Relaxed structures from a DFT study of these cases:
- the reaction O-H* + RuCp2 → O-Ru(C5H5)* + CpH (RuCp2 = bis(cyclopentadienyl)ruthenium) at a full inhibitor layer of acetic acid (bound by AcOH + OH* → C2H3O2* + H2O; 3.4 per nm²), less one molecule per cell, on amorphous SiO2 with 4.1 OH per nm²
- bis(cyclopentadienyl)ruthenium adsorbed on a full inhibitor layer of acetic acid (bound by AcOH + OH* → C2H3O2* + H2O; 3.4 per nm²), less one molecule per cell, on amorphous SiO2 with 4.1 OH per nm²
- the reaction [C2H3O2]* + RuCp2 → C5H5* + [C2H3O2]Ru(C5H5) (RuCp2 = bis(cyclopentadienyl)ruthenium) at a full inhibitor layer of acetic acid (bound by AcOH + OH* → C2H3O2* + H2O; 3.4 per nm²), less one molecule per cell, on amorphous SiO2 with 4.1 OH per nm²
- the reaction [C2H3O2]* + RuCp2 → C5H5* + [C2H3O2]Ru(C5H5) (RuCp2 = bis(cyclopentadienyl)ruthenium) at a full inhibitor layer of acetic acid (bound by AcOH + OH* → C2H3O2* + H2O; 3.4 per nm²) on amorphous SiO2 with 4.1 OH per nm²
- the reaction O-H* + RuCp2 → O-Ru(C5H5)* + CpH (RuCp2 = bis(cyclopentadienyl)ruthenium) at a full inhibitor layer of acetic acid (bound by AcOH + OH* → C2H3O2* + H2O; 3.4 per nm²) on amorphous SiO2 with 4.1 OH per nm²
- bis(cyclopentadienyl)ruthenium adsorbed on a full inhibitor layer of acetic acid (bound by AcOH + OH* → C2H3O2* + H2O; 3.4 per nm²) on amorphous SiO2 with 4.1 OH per nm²

They can include metastable forms and reference structures, such as a clean host or a free molecule. Learned potentials proposed many of the starting structures, and made any amorphous part.

A slab (C18H30O64RuSi29), relaxed in r2SCAN+rVV10 with the first 34 atoms held:
142
Lattice="12.0481 0 0 -0.1842 12.0409 0 0 0 27.5" pbc="T T F"
H 6.495 8.504 6
H 1.397 2.37 6.221
H 5.891 4.253 6.189
H 11.44 11.547 6.235
O 0.269 11.591 6.618
O 0.771 2.226 6.933
O 8.161 3.645 7.092
H 10.633 4.226 7.212
Si 6.606 3.958 7.436
Si 6.571 8.685 7.449
Si 0.771 0.764 7.654
O 7.192 10.182 7.743
H 2.94 4.14 7.884
Si 9.444 3.98 8.027
O 5.941 2.668 8.148
O 7.549 7.546 8.092
O 5.076 8.57 8.086
O 2.237 0.405 8.21
O 6.488 5.182 8.481
O 9.145 0.083 8.704
O 11.695 0.874 8.784
O 9.067 5.368 8.81
O 3.884 10.753 8.875
O 9.703 2.679 8.951
Si 7.654 6.183 8.968
Si 7.948 10.878 9
Si 3.326 0.06 9.347
Si 10.2 1.178 9.301
Si 4.285 9.267 9.312
O 8.806 9.659 9.647
O 2.968 8.441 9.835
O 6.863 11.426 10.101
O 5.329 9.28 10.562
O 2.308 11.819 10.685
Si 3.003 4.3 9.329
O 2.995 5.893 9.479
O 4.474 1.166 9.666
Si 5.356 2.524 9.659
O 4.374 3.75 9.988
O 1.795 3.571 10.131
O 7.319 6.464 10.519
Si 2.838 7.026 10.591
O 6.554 2.676 10.762
O 10.33 1.086 10.905
Si 9.212 9.5 11.215
O 1.405 6.78 11.314
O 10.692 10.039 11.491
O 11.753 3.25 11.572
O 4.132 7.039 11.588
Si 1.327 3.307 11.664
O 9.025 7.985 11.727
Si 7.102 11.485 11.712
Si 10.488 2.324 11.936
O 9.071 3.171 11.851
Si 7.678 7.114 11.947
Si 4.969 8.407 11.924
O 7.904 0.889 12.033
Si 7.593 2.46 11.979
Si 2.016 0.29 12.139
O 8.197 10.387 12.093
O 1.991 1.921 12.212
O 0.328 11.828 12.359
O 6.414 7.973 12.509
O 1.755 4.569 12.609
Si 1.218 6.1 12.794
Si 11.424 10.618 12.812
O 5.879 11.282 12.751
O 3.989 9.262 12.876
O 7.999 5.976 13.034
O 2.755 11.617 13.261
O 10.742 1.808 13.432
O 11.756 6.056 13.42
O 0.225 9.358 13.355
O 7.056 2.861 13.462
H 9.279 3.858 13.718
O 1.961 7.232 13.706
O 10.388 11.259 13.897
H 5.31 5.149 13.966
Si 3.362 10.28 13.969
Si 1.149 8.487 14.364
Si 5.898 11.373 14.397
Si 10.233 0.699 14.504
Si 8.557 5.733 14.53
O 9.217 4.254 14.597
O 8.657 1.029 14.707
O 6.096 0.88 14.828
Si 7.321 1.921 14.782
H 4.069 6.018 14.917
Si 11.317 6.487 14.943
O 9.73 6.784 14.939
O 2.268 9.516 14.893
O 7.189 10.492 14.909
C 5.041 5.533 14.955
O 4.537 10.743 14.954
C 6.091 6.488 15.405
O 0.105 7.807 15.412
O 1.643 4.985 15.47
H 5.011 4.671 15.624
O 7.33 5.886 15.584
O 5.949 7.653 15.638
H 9.463 9.695 15.807
O 10.953 0.837 15.935
H 2.17 0.083 16.023
O 7.189 2.837 16.133
O 11.555 5.29 16.058
C 0.714 4.681 16.183
C 7.536 10.495 16.232
H 8.276 8.538 16.386
H 10.426 1.385 16.545
C 8.651 9.554 16.521
H 0.366 2.694 16.756
H 4.208 9.088 16.913
C 2.38 0.382 17.038
H 4.55 0.935 16.973
O 6.967 11.2 17.026
C 7.991 2.942 17.219
C 0.733 3.615 17.219
O 9.09 2.449 17.289
C 3.635 0.849 17.538
H 9 9.694 17.54
H 1.75 3.431 17.553
H 1.682 8.562 17.723
H 7.242 4.779 17.939
C 3.815 9.224 17.908
H 0.403 0.095 18.041
H 0.072 3.853 18.05
C 1.439 0.388 18.113
C 7.346 3.751 18.292
C 2.482 8.946 18.338
H 6.341 3.373 18.484
Ru 2.887 11.073 18.607
C 3.465 1.149 18.926
C 4.546 9.722 19.028
H 5.576 10.042 19.012
H 7.948 3.725 19.194
C 2.109 0.866 19.281
H 4.23 1.514 19.596
C 2.388 9.272 19.726
C 3.665 9.752 20.153
H 1.67 0.989 20.259
H 1.508 9.175 20.343
H 3.917 10.081 21.149

A slab (C18H30O64RuSi29), relaxed in r2SCAN+rVV10 with the first 34 atoms held:
142
Lattice="12.0481 0 0 -0.1842 12.0409 0 0 0 27.5" pbc="T T F"
H 6.495 8.504 6
H 1.397 2.37 6.221
H 5.891 4.253 6.189
H 11.44 11.547 6.235
O 0.269 11.591 6.618
O 0.771 2.226 6.933
O 8.161 3.645 7.092
H 10.633 4.226 7.212
Si 6.606 3.958 7.436
Si 6.571 8.685 7.449
Si 0.771 0.764 7.654
O 7.192 10.182 7.743
H 2.94 4.14 7.884
Si 9.444 3.98 8.027
O 5.941 2.668 8.148
O 7.549 7.546 8.092
O 5.076 8.57 8.086
O 2.237 0.405 8.21
O 6.488 5.182 8.481
O 9.145 0.083 8.704
O 11.695 0.874 8.784
O 9.067 5.368 8.81
O 3.884 10.753 8.875
O 9.703 2.679 8.951
Si 7.654 6.183 8.968
Si 7.948 10.878 9
Si 3.326 0.06 9.347
Si 10.2 1.178 9.301
Si 4.285 9.267 9.312
O 8.806 9.659 9.647
O 2.968 8.441 9.835
O 6.863 11.426 10.101
O 5.329 9.28 10.562
O 2.308 11.819 10.685
Si 2.998 4.302 9.327
O 2.996 5.896 9.466
O 4.469 1.166 9.663
Si 5.348 2.525 9.654
O 4.367 3.752 9.984
O 1.791 3.585 10.138
O 7.334 6.451 10.527
Si 2.84 7.024 10.582
O 6.534 2.665 10.759
O 10.334 1.101 10.906
Si 9.207 9.49 11.216
O 1.404 6.776 11.299
O 10.694 10.018 11.487
O 11.739 3.279 11.565
O 4.128 7.034 11.584
O 9.044 3.188 11.749
Si 1.31 3.315 11.665
O 9.018 7.981 11.745
Si 7.111 11.496 11.708
Si 10.454 2.373 11.919
Si 4.975 8.396 11.919
Si 7.594 2.486 11.96
Si 7.683 7.087 11.966
Si 2.009 0.292 12.134
O 7.886 0.903 12.064
O 8.208 10.4 12.09
O 1.97 1.924 12.211
O 0.326 11.819 12.359
O 6.414 7.953 12.502
O 1.74 4.57 12.625
O 5.881 11.261 12.736
Si 1.213 6.108 12.78
Si 11.414 10.616 12.803
O 3.994 9.253 12.876
O 8.013 5.946 13.054
O 2.753 11.617 13.259
O 10.724 1.827 13.406
O 7.055 2.896 13.444
O 11.753 6.076 13.41
O 0.212 9.365 13.376
O 1.955 7.239 13.694
O 10.368 11.266 13.875
Si 3.365 10.278 13.957
Si 1.146 8.487 14.363
Si 5.899 11.386 14.372
Si 10.237 0.714 14.463
Si 8.577 5.662 14.532
O 9.255 4.197 14.571
O 8.673 1.055 14.747
Si 7.324 1.938 14.73
O 6.095 0.899 14.774
Si 11.312 6.488 14.931
O 2.274 9.514 14.892
O 7.212 10.556 14.92
O 4.546 10.746 14.941
O 9.718 6.754 14.958
H 9.536 3.859 15.439
O 0.106 7.799 15.419
O 6.562 7.742 15.462
O 1.696 5.087 15.564
O 7.33 5.64 15.614
H 4.467 5.733 15.626
C 6.384 6.601 15.801
O 11.024 0.815 15.875
H 8.794 8.869 15.892
O 11.558 5.254 16.018
H 1.697 11.984 16.099
O 7.202 2.758 16.156
C 0.741 4.704 16.196
H 9.685 10.348 16.249
C 7.591 10.602 16.222
C 5.138 6.064 16.425
H 10.64 1.454 16.49
C 8.793 9.767 16.503
H 4.307 1.004 16.646
H 0.559 2.661 16.639
O 9.267 2.882 17.024
H 4.634 6.85 16.983
H 4.673 9.41 16.999
O 7.011 11.292 17.029
C 2.209 0.332 17.051
H 5.346 5.201 17.054
C 8.065 2.763 17.179
C 0.751 3.591 17.183
C 3.486 0.903 17.339
H 1.737 3.495 17.631
H 2.164 8.583 17.569
H 8.829 9.529 17.564
H -0.025 3.71 17.937
C 4.188 9.462 17.962
C 1.423 0.369 18.245
H 0.409 0.014 18.34
C 2.859 9.032 18.263
H 6.93 1.619 18.522
C 7.39 2.611 18.497
H 6.585 3.341 18.583
Ru 3.004 11.18 18.592
C 3.489 1.294 18.715
H 4.309 1.756 19.243
C 4.756 10.007 19.153
H 5.746 10.428 19.234
C 2.215 0.964 19.275
H 8.102 2.721 19.309
C 2.604 9.313 19.641
H 1.688 9.106 20.172
C 3.777 9.917 20.191
H 1.905 1.139 20.294
H 3.902 10.244 21.211

A slab (C8H20O64Si29), relaxed in r2SCAN+rVV10 with the first 34 atoms held:
121
Lattice="12.0481 0 0 -0.1842 12.0409 0 0 0 27.5" pbc="T T F"
H 6.495 8.504 6
H 1.397 2.37 6.221
H 5.891 4.253 6.189
H 11.44 11.547 6.235
O 0.269 11.591 6.618
O 0.771 2.226 6.933
O 8.161 3.645 7.092
H 10.633 4.226 7.212
Si 6.606 3.958 7.436
Si 6.571 8.685 7.449
Si 0.771 0.764 7.654
O 7.192 10.182 7.743
H 2.94 4.14 7.884
Si 9.444 3.98 8.027
O 5.941 2.668 8.148
O 7.549 7.546 8.092
O 5.076 8.57 8.086
O 2.237 0.405 8.21
O 6.488 5.182 8.481
O 9.145 0.083 8.704
O 11.695 0.874 8.784
O 9.067 5.368 8.81
O 3.884 10.753 8.875
O 9.703 2.679 8.951
Si 7.654 6.183 8.968
Si 7.948 10.878 9
Si 3.326 0.06 9.347
Si 10.2 1.178 9.301
Si 4.285 9.267 9.312
O 8.806 9.659 9.647
O 2.968 8.441 9.835
O 6.863 11.426 10.101
O 5.329 9.28 10.562
O 2.308 11.819 10.685
Si 3.002 4.297 9.327
O 3.01 5.892 9.466
O 4.472 1.164 9.663
Si 5.353 2.522 9.656
O 4.369 3.746 9.989
O 1.791 3.58 10.133
O 7.31 6.464 10.516
Si 2.847 7.023 10.577
O 6.539 2.665 10.76
O 10.339 1.1 10.906
Si 9.199 9.494 11.219
O 1.407 6.775 11.284
O 10.681 10.024 11.501
O 11.743 3.275 11.573
O 4.131 7.039 11.586
Si 1.314 3.309 11.661
O 9.012 7.98 11.738
Si 7.099 11.496 11.713
O 9.049 3.183 11.763
Si 10.458 2.365 11.926
Si 7.676 7.09 11.949
Si 4.973 8.404 11.926
Si 7.597 2.477 11.966
Si 2.006 0.286 12.135
O 7.896 0.897 12.052
O 8.186 10.386 12.094
O 1.972 1.919 12.212
O 0.321 11.816 12.356
O 6.41 7.947 12.521
O 1.754 4.569 12.612
O 5.869 11.283 12.746
Si 1.217 6.104 12.76
Si 11.41 10.618 12.814
O 4.001 9.254 12.892
O 8.002 5.924 13.01
O 2.744 11.606 13.256
O 10.729 1.826 13.416
O 7.048 2.884 13.444
O 11.751 6.064 13.37
O 0.201 9.358 13.381
H 5.42 5.299 13.74
O 1.951 7.231 13.685
O 10.372 11.269 13.893
Si 3.358 10.279 13.973
Si 1.144 8.48 14.362
Si 5.883 11.394 14.389
Si 10.228 0.718 14.482
Si 8.535 5.703 14.513
O 9.156 4.213 14.628
O 8.66 1.05 14.731
C 5.066 5.574 14.736
H 4.088 6.043 14.675
O 6.096 0.902 14.807
Si 7.322 1.943 14.752
Si 11.302 6.481 14.885
O 9.717 6.763 14.895
O 2.264 9.506 14.896
O 7.159 10.502 14.916
O 4.523 10.769 14.96
H 5.004 4.646 15.309
H 9.724 4.029 15.388
C 6.044 6.493 15.385
O 0.103 7.768 15.404
O 1.64 5.025 15.532
O 7.303 5.932 15.552
H 9.399 9.535 15.707
O 5.823 7.592 15.798
O 10.979 0.859 15.906
O 11.498 5.212 15.951
O 7.159 2.834 16.131
C 0.675 4.647 16.147
C 7.594 10.541 16.212
H 8.142 8.526 16.408
H 10.474 1.406 16.526
C 8.627 9.502 16.476
H 0.428 2.609 16.587
O 7.164 11.341 17.003
O 9.186 2.794 17.112
C 0.655 3.531 17.132
C 7.999 3.048 17.153
H 9.054 9.644 17.464
H 1.64 3.425 17.578
H 11.932 3.673 17.886
H 6.923 4.644 18.015
C 7.307 3.668 18.319
H 6.451 3.056 18.604
H 7.995 3.779 19.151

A slab (C8H20O64Si29), relaxed in r2SCAN+rVV10 with the first 34 atoms held:
121
Lattice="12.0481 0 0 -0.1842 12.0409 0 0 0 27.5" pbc="T T F"
H 6.495 8.504 6
H 1.397 2.37 6.221
H 5.891 4.253 6.189
H 11.44 11.547 6.235
O 0.269 11.591 6.618
O 0.771 2.226 6.933
O 8.161 3.645 7.092
H 10.633 4.226 7.212
Si 6.606 3.958 7.436
Si 6.571 8.685 7.449
Si 0.771 0.764 7.654
O 7.192 10.182 7.743
H 2.94 4.14 7.884
Si 9.444 3.98 8.027
O 5.941 2.668 8.148
O 7.549 7.546 8.092
O 5.076 8.57 8.086
O 2.237 0.405 8.21
O 6.488 5.182 8.481
O 9.145 0.083 8.704
O 11.695 0.874 8.784
O 9.067 5.368 8.81
O 3.884 10.753 8.875
O 9.703 2.679 8.951
Si 7.654 6.183 8.968
Si 7.948 10.878 9
Si 3.326 0.06 9.347
Si 10.2 1.178 9.301
Si 4.285 9.267 9.312
O 8.806 9.659 9.647
O 2.968 8.441 9.835
O 6.863 11.426 10.101
O 5.329 9.28 10.562
O 2.308 11.819 10.685
Si 3.01 4.296 9.326
O 3.029 5.892 9.45
O 4.47 1.161 9.657
Si 5.353 2.515 9.655
O 4.374 3.742 9.99
O 1.796 3.601 10.145
O 7.313 6.453 10.524
Si 2.862 7.018 10.561
O 6.532 2.63 10.766
O 10.322 1.096 10.905
O 1.409 6.792 11.247
Si 9.198 9.48 11.22
O 11.719 3.278 11.524
O 10.673 10.02 11.52
O 4.138 7.028 11.577
O 9.021 3.179 11.745
Si 1.285 3.312 11.659
O 9.01 7.965 11.737
Si 7.099 11.476 11.713
Si 10.438 2.374 11.909
Si 4.972 8.399 11.916
Si 7.587 2.453 11.974
Si 7.673 7.077 11.964
Si 1.991 0.285 12.135
O 7.891 0.871 12.09
O 8.178 10.363 12.093
O 1.949 1.921 12.206
O 0.308 11.815 12.36
O 6.405 7.947 12.524
O 1.682 4.581 12.626
Si 1.158 6.126 12.704
O 5.862 11.228 12.732
Si 11.382 10.634 12.839
O 3.977 9.23 12.879
O 7.987 5.932 13.052
O 11.675 6.167 13.257
O 2.732 11.595 13.254
O 10.71 1.862 13.397
O 7.036 2.852 13.449
O 0.179 9.373 13.411
O 1.908 7.184 13.701
O 10.334 11.303 13.896
Si 3.341 10.263 13.96
H 5.608 4.777 14.095
H 5.068 6.435 14.3
Si 1.116 8.464 14.366
Si 5.893 11.338 14.373
Si 10.288 0.773 14.51
Si 8.509 5.699 14.56
O 9.09 4.204 14.692
O 6.144 0.838 14.778
Si 7.328 1.927 14.767
C 5.182 5.478 14.814
Si 11.294 6.454 14.823
O 8.727 1.124 14.854
O 9.716 6.738 14.933
O 2.264 9.469 14.887
O 7.167 10.442 14.912
O 4.526 10.72 14.943
H 4.213 5.126 15.155
O 0.078 7.739 15.4
H 9.202 3.88 15.621
O 11.774 5.091 15.598
O 7.372 6.046 15.679
H 9.469 9.65 15.738
O 11.209 0.861 15.817
C 6.094 5.654 15.985
O 7.036 2.812 16.118
H 11.425 1.722 16.213
C 7.586 10.516 16.214
H 8.3 8.54 16.427
C 8.69 9.558 16.495
C 11.659 4.547 16.835
O 11.898 3.379 16.99
O 7.082 11.276 17
O 5.787 5.525 17.135
C 7.761 3.001 17.239
O 8.917 3.369 17.188
H 9.091 9.737 17.489
H 10.229 5.861 17.688
C 11.234 5.492 17.912
H 11.904 6.354 17.941
H 6.659 1.702 18.471
C 6.993 2.742 18.48
H 6.106 3.377 18.475
H 11.221 4.981 18.869
H 7.607 2.943 19.352

A slab (C8H20O64Si29), relaxed in r2SCAN+rVV10 with the first 34 atoms held:
121
Lattice="12.0481 0 0 -0.1842 12.0409 0 0 0 27.5" pbc="T T F"
H 6.495 8.504 6
H 1.397 2.37 6.221
H 5.891 4.253 6.189
H 11.44 11.547 6.235
O 0.269 11.591 6.618
O 0.771 2.226 6.933
O 8.161 3.645 7.092
H 10.633 4.226 7.212
Si 6.606 3.958 7.436
Si 6.571 8.685 7.449
Si 0.771 0.764 7.654
O 7.192 10.182 7.743
H 2.94 4.14 7.884
Si 9.444 3.98 8.027
O 5.941 2.668 8.148
O 7.549 7.546 8.092
O 5.076 8.57 8.086
O 2.237 0.405 8.21
O 6.488 5.182 8.481
O 9.145 0.083 8.704
O 11.695 0.874 8.784
O 9.067 5.368 8.81
O 3.884 10.753 8.875
O 9.703 2.679 8.951
Si 7.654 6.183 8.968
Si 7.948 10.878 9
Si 3.326 0.06 9.347
Si 10.2 1.178 9.301
Si 4.285 9.267 9.312
O 8.806 9.659 9.647
O 2.968 8.441 9.835
O 6.863 11.426 10.101
O 5.329 9.28 10.562
O 2.308 11.819 10.685
Si 2.999 4.301 9.327
O 3.002 5.895 9.465
O 4.471 1.165 9.664
Si 5.351 2.524 9.657
O 4.366 3.749 9.985
O 1.789 3.587 10.139
O 7.311 6.468 10.514
Si 2.847 7.023 10.581
O 6.535 2.668 10.764
O 10.334 1.101 10.907
Si 9.209 9.493 11.214
O 1.412 6.774 11.299
O 10.696 10.02 11.484
O 11.739 3.274 11.57
O 4.136 7.036 11.581
Si 1.31 3.314 11.666
O 9.017 7.983 11.734
Si 7.109 11.494 11.711
O 9.044 3.184 11.77
Si 10.454 2.367 11.927
Si 7.684 7.085 11.95
Si 4.982 8.395 11.922
Si 7.59 2.483 11.972
Si 2.011 0.292 12.135
O 7.886 0.9 12.055
O 8.206 10.396 12.093
O 1.973 1.923 12.212
O 0.329 11.818 12.36
O 6.42 7.948 12.521
O 1.741 4.568 12.627
Si 1.217 6.106 12.778
Si 11.418 10.613 12.801
O 5.888 11.258 12.755
O 4.007 9.249 12.889
O 8.05 5.916 12.991
O 2.76 11.614 13.252
O 10.727 1.824 13.415
O 11.753 6.073 13.396
O 0.214 9.358 13.369
O 7.046 2.877 13.456
O 1.955 7.233 13.7
O 10.368 11.259 13.871
Si 3.361 10.278 13.96
Si 1.145 8.483 14.363
Si 5.891 11.385 14.391
Si 10.237 0.707 14.47
Si 8.54 5.735 14.51
O 8.667 1.032 14.73
O 9.108 4.239 14.692
O 6.102 0.889 14.806
Si 7.329 1.934 14.754
Si 11.297 6.5 14.907
O 9.711 6.802 14.896
O 2.269 9.514 14.892
O 7.16 10.496 14.962
O 4.535 10.743 14.958
O 7.178 6.106 15.384
O 0.098 7.797 15.412
H 9.465 3.988 15.56
O 1.64 5.058 15.611
H 9.551 9.803 15.785
O 11.012 0.803 15.885
O 11.489 5.253 15.987
O 7.213 2.765 16.174
C 0.656 4.682 16.199
C 7.638 10.6 16.233
H 8.386 8.613 16.306
H 10.576 1.402 16.509
C 8.738 9.629 16.492
H 0.483 2.631 16.603
C 7.082 5.934 16.718
H 4.99 5.607 16.772
H 5.452 7.288 16.911
O 7.199 11.401 17.021
O 9.277 2.735 17.057
C 8.073 2.719 17.213
C 0.609 3.555 17.174
C 5.722 6.279 17.227
O 8.011 5.535 17.382
H 9.094 9.729 17.513
H 1.557 3.491 17.702
H 11.819 3.65 17.86
H 5.691 6.199 18.31
C 7.387 2.626 18.528
H 6.517 3.279 18.548
H 7.036 1.595 18.633
H 8.078 2.869 19.33

A slab (C18H30O64RuSi29), relaxed in r2SCAN+rVV10 with the first 34 atoms held:
142
Lattice="12.0481 0 0 -0.1842 12.0409 0 0 0 27.5" pbc="T T F"
H 6.495 8.504 6
H 1.397 2.37 6.221
H 5.891 4.253 6.189
H 11.44 11.547 6.235
O 0.269 11.591 6.618
O 0.771 2.226 6.933
O 8.161 3.645 7.092
H 10.633 4.226 7.212
Si 6.606 3.958 7.436
Si 6.571 8.685 7.449
Si 0.771 0.764 7.654
O 7.192 10.182 7.743
H 2.94 4.14 7.884
Si 9.444 3.98 8.027
O 5.941 2.668 8.148
O 7.549 7.546 8.092
O 5.076 8.57 8.086
O 2.237 0.405 8.21
O 6.488 5.182 8.481
O 9.145 0.083 8.704
O 11.695 0.874 8.784
O 9.067 5.368 8.81
O 3.884 10.753 8.875
O 9.703 2.679 8.951
Si 7.654 6.183 8.968
Si 7.948 10.878 9
Si 3.326 0.06 9.347
Si 10.2 1.178 9.301
Si 4.285 9.267 9.312
O 8.806 9.659 9.647
O 2.968 8.441 9.835
O 6.863 11.426 10.101
O 5.329 9.28 10.562
O 2.308 11.819 10.685
Si 2.998 4.301 9.333
O 2.979 5.896 9.478
O 4.468 1.168 9.664
Si 5.355 2.523 9.658
O 4.371 3.752 9.985
O 1.793 3.602 10.162
O 7.301 6.474 10.513
Si 2.841 7.028 10.591
O 6.542 2.657 10.763
O 10.338 1.094 10.906
Si 9.207 9.49 11.218
O 1.414 6.801 11.34
O 10.683 10.038 11.496
O 11.743 3.258 11.584
O 4.139 7.029 11.582
Si 1.307 3.314 11.684
O 9.016 7.972 11.732
Si 7.106 11.482 11.711
O 9.056 3.165 11.768
Si 7.671 7.094 11.949
Si 4.977 8.398 11.914
Si 10.462 2.338 11.958
Si 7.606 2.465 11.968
Si 2.011 0.297 12.127
O 7.89 0.881 12.067
O 8.185 10.369 12.094
O 1.998 1.93 12.216
O 0.323 11.852 12.362
O 6.411 7.963 12.524
O 1.724 4.573 12.663
O 5.875 11.242 12.742
Si 1.193 6.112 12.801
Si 11.402 10.65 12.814
O 3.981 9.229 12.875
O 7.96 5.922 13.011
O 2.765 11.61 13.237
O 0.267 9.392 13.299
O 10.74 1.81 13.439
O 7.059 2.863 13.446
O 11.742 6.067 13.447
O 1.926 7.196 13.784
Si 3.365 10.277 13.942
O 10.368 11.273 13.895
H 5.637 4.816 14.069
Si 1.129 8.522 14.35
H 4.996 6.416 14.412
Si 5.904 11.366 14.379
Si 8.534 5.745 14.505
Si 10.315 0.736 14.596
H 1.306 1.128 14.612
O 9.218 4.297 14.63
O 6.128 0.866 14.793
O 8.705 1.067 14.799
Si 7.351 1.92 14.751
O 9.66 6.894 14.813
C 5.2 5.437 14.853
Si 11.238 6.584 14.915
O 2.274 9.524 14.889
O 7.177 10.472 14.934
O 4.544 10.722 14.939
H 4.272 5 15.21
O 0.024 7.914 15.38
C 1.727 1.428 15.554
H 9.34 3.971 15.554
O 7.405 6.034 15.653
H 0.945 3.533 15.754
O 11.046 0.854 15.957
C 6.15 5.605 15.994
H 9.553 9.934 15.951
O 7.133 2.84 16.091
O 11.57 5.445 16.051
C 1.496 2.706 16.169
H 8.442 8.61 16.248
C 7.541 10.53 16.245
H 2.612 11.633 16.257
C 2.471 0.603 16.425
C 8.688 9.629 16.547
O 6.969 11.241 17.034
O 8.975 3.531 17.149
C 7.865 3.046 17.202
O 5.886 5.445 17.152
Ru 0.529 1.142 17.379
C 11.41 5.507 17.414
C 2.099 2.658 17.451
H 9.382 6.174 17.52
H 10.575 7.472 17.548
H 9.666 0.278 17.614
C 2.682 1.36 17.62
H 8.919 9.675 17.608
C 10.364 6.461 17.903
O 0.032 4.807 18.116
H 11.378 10.49 18.124
H 2.086 3.458 18.172
H 6.932 1.584 18.393
C 7.158 2.652 18.447
C 10.246 0.302 18.534
H 3.218 1.017 18.492
H 6.211 3.193 18.488
C 11.33 11.519 18.456
H 10.397 2.596 18.711
C 10.9 1.644 18.772
H 10.35 6.448 18.989
C 0.46 0.082 19.254
H 7.766 2.875 19.318
H 9.404 12.03 19.363
C 0.072 1.451 19.453
H 1.181 11.659 19.617
H 0.637 2.202 19.985

A slab (C13H24O64RuSi29), relaxed in r2SCAN+rVV10 with the first 34 atoms held:
131
Lattice="12.0481 0 0 -0.1842 12.0409 0 0 0 27.5" pbc="T T F"
H 6.495 8.504 6
H 1.397 2.37 6.221
H 5.891 4.253 6.189
H 11.44 11.547 6.235
O 0.269 11.591 6.618
O 0.771 2.226 6.933
O 8.161 3.645 7.092
H 10.633 4.226 7.212
Si 6.606 3.958 7.436
Si 6.571 8.685 7.449
Si 0.771 0.764 7.654
O 7.192 10.182 7.743
H 2.94 4.14 7.884
Si 9.444 3.98 8.027
O 5.941 2.668 8.148
O 7.549 7.546 8.092
O 5.076 8.57 8.086
O 2.237 0.405 8.21
O 6.488 5.182 8.481
O 9.145 0.083 8.704
O 11.695 0.874 8.784
O 9.067 5.368 8.81
O 3.884 10.753 8.875
O 9.703 2.679 8.951
Si 7.654 6.183 8.968
Si 7.948 10.878 9
Si 3.326 0.06 9.347
Si 10.2 1.178 9.301
Si 4.285 9.267 9.312
O 8.806 9.659 9.647
O 2.968 8.441 9.835
O 6.863 11.426 10.101
O 5.329 9.28 10.562
O 2.308 11.819 10.685
Si 3.009 4.298 9.327
O 3.016 5.895 9.451
O 4.466 1.165 9.658
Si 5.352 2.517 9.654
O 4.375 3.748 9.988
O 1.8 3.604 10.152
O 7.315 6.456 10.522
Si 2.854 7.019 10.565
O 6.533 2.634 10.76
O 10.321 1.096 10.904
Si 9.194 9.493 11.227
O 1.406 6.786 11.265
O 11.724 3.271 11.519
O 4.137 7.023 11.574
O 10.651 10.061 11.558
O 9.023 3.184 11.732
Si 1.286 3.31 11.663
O 9.016 7.971 11.736
Si 7.091 11.48 11.713
Si 10.436 2.372 11.914
Si 4.976 8.393 11.912
Si 7.59 2.457 11.966
Si 7.68 7.08 11.96
Si 1.99 0.287 12.131
O 7.883 0.874 12.087
O 8.157 10.356 12.098
O 1.97 1.927 12.211
O 0.305 11.84 12.362
O 6.407 7.943 12.522
O 1.685 4.576 12.641
Si 1.157 6.12 12.724
O 5.849 11.229 12.725
O 3.975 9.219 12.874
Si 11.36 10.687 12.877
O 7.995 5.928 13.042
O 2.734 11.592 13.248
O 11.681 6.129 13.309
O 10.696 1.889 13.402
O 7.036 2.867 13.436
O 0.169 9.411 13.421
O 1.891 7.197 13.711
Si 3.35 10.259 13.948
H 5.661 4.839 13.972
O 10.362 11.372 13.96
H 5.021 6.456 14.225
Si 1.101 8.488 14.361
Si 5.89 11.346 14.365
Si 10.316 0.864 14.604
Si 8.486 5.726 14.564
H 2.812 1.876 14.739
C 5.178 5.488 14.704
O 6.123 0.848 14.755
Si 7.312 1.938 14.757
O 9.07 4.242 14.766
Si 11.265 6.491 14.846
O 8.706 1.149 14.865
O 9.687 6.784 14.916
O 2.267 9.475 14.883
O 7.172 10.463 14.909
O 4.53 10.711 14.937
H 4.219 5.072 14.998
O 0.06 7.775 15.401
H 9.1 3.922 15.704
O 11.711 5.173 15.738
O 7.322 6.098 15.652
C 2.629 1.735 15.794
H 9.515 9.813 15.771
O 11.142 1.133 15.902
C 6.041 5.677 15.91
H 1.902 11.595 15.966
O 6.948 2.847 16.074
C 7.573 10.547 16.214
C 2.26 0.507 16.435
H 8.396 8.607 16.382
C 8.722 9.643 16.5
H 2.989 3.795 16.636
Ru 0.767 1.966 16.711
C 2.728 2.76 16.802
C 11.372 4.752 16.965
O 5.689 5.54 17.047
O 7.023 11.273 17.001
C 7.579 3.037 17.249
O 8.707 3.481 17.288
O 11.632 3.611 17.3
H 9.726 6 17.481
H 9.081 9.811 17.51
C 2.079 0.792 17.826
C 10.709 5.729 17.874
H 11.304 6.643 17.935
C 2.393 2.177 18.056
H 6.51 1.616 18.367
C 6.745 2.682 18.423
H 5.803 3.229 18.358
H 1.749 0.088 18.576
H 10.581 5.285 18.856
H 2.332 2.691 19.003
H 7.266 2.915 19.345
